Relaxed crystal structures

NdTe5 (Pnma), relaxed in r2SCAN+D4:
{"group": "Pnma", "cell": {"a": 21.807, "b": 8.986, "c": 4.333}, "sites": [["Nd", "4c", 0.1087, 0.25, 0.0244], ["Te", "4a", 0, 0, 0], ["Te", "4c", 0.2427, 0.25, 0.3389], ["Te", "4c", 0.4856, 0.25, 1], ["Te", "8d", 0.1633, 0.0233, 0.5303]]}

PtTe (R-3m), relaxed in r2SCAN+D4:
{"group": "R-3m", "cell": {"a": 3.968, "c": 20.269}, "sites": [["Pt", "6c", 0, 0, 0.1301], ["Te", "6c", 0, 0, 0.4026]]}

ZrTe3 (P21/m), relaxed in r2SCAN+D4:
{"group": "P2_1/m", "cell": {"a": 5.912, "b": 3.958, "c": 10.315, "beta": 97.68}, "sites": [["Zr", "2e", 0.2115, 0.25, 0.3347], ["Te", "2e", 0.0669, 0.25, 0.8279], ["Te", "2e", 0.5929, 0.25, 0.8336], ["Te", "2e", 0.737, 0.25, 0.4474]]}

ZrTe3 (P21/m), relaxed in optB88-vdW:
{"group": "P2_1/m", "cell": {"a": 5.976, "b": 3.939, "c": 10.277, "beta": 97.41}, "sites": [["Zr", "2e", 0.2133, 0.25, 0.3323], ["Te", "2e", 0.0659, 0.25, 0.8311], ["Te", "2e", 0.5856, 0.25, 0.836], ["Te", "2e", 0.7373, 0.25, 0.4458]]}

Ta3Te2 (I4/mmm), relaxed in r2SCAN+D4:
{"group": "I4/mmm", "cell": {"a": 3.48, "c": 18.666}, "sites": [["Ta", "2a", 0, 0, 0], ["Ta", "4e", 0, 0, 0.4203], ["Te", "4e", 0, 0, 0.161]]}

Ta3Te2 (I4/mmm), relaxed in r2SCAN+rVV10:
{"group": "I4/mmm", "cell": {"a": 3.475, "c": 18.498}, "sites": [["Ta", "2a", 0, 0, 0], ["Ta", "4e", 0, 0, 0.4196], ["Te", "4e", 0, 0, 0.1625]]}

TiTe2 (P-3m1), relaxed in optB88-vdW:
{"group": "P-3m1", "cell": {"a": 3.791, "c": 6.626}, "sites": [["Ti", "1a", 0, 0, 0], ["Te", "2d", "1/3", "2/3", 0.259]]}

Ta2Te3 (C2/m), relaxed in r2SCAN+D4:
{"group": "C2/m", "cell": {"a": 14.82, "b": 3.525, "c": 12.369, "beta": 123.82}, "sites": [["Ta", "4i", 0.0836, 0, 0.1448], ["Ta", "4i", 0.2723, 0, 0.6116], ["Te", "4i", 0.0705, 0, 0.3602], ["Te", "4i", 0.3091, 0, 0.2886], ["Te", "4i", 0.398, 0, 0.0274]]}
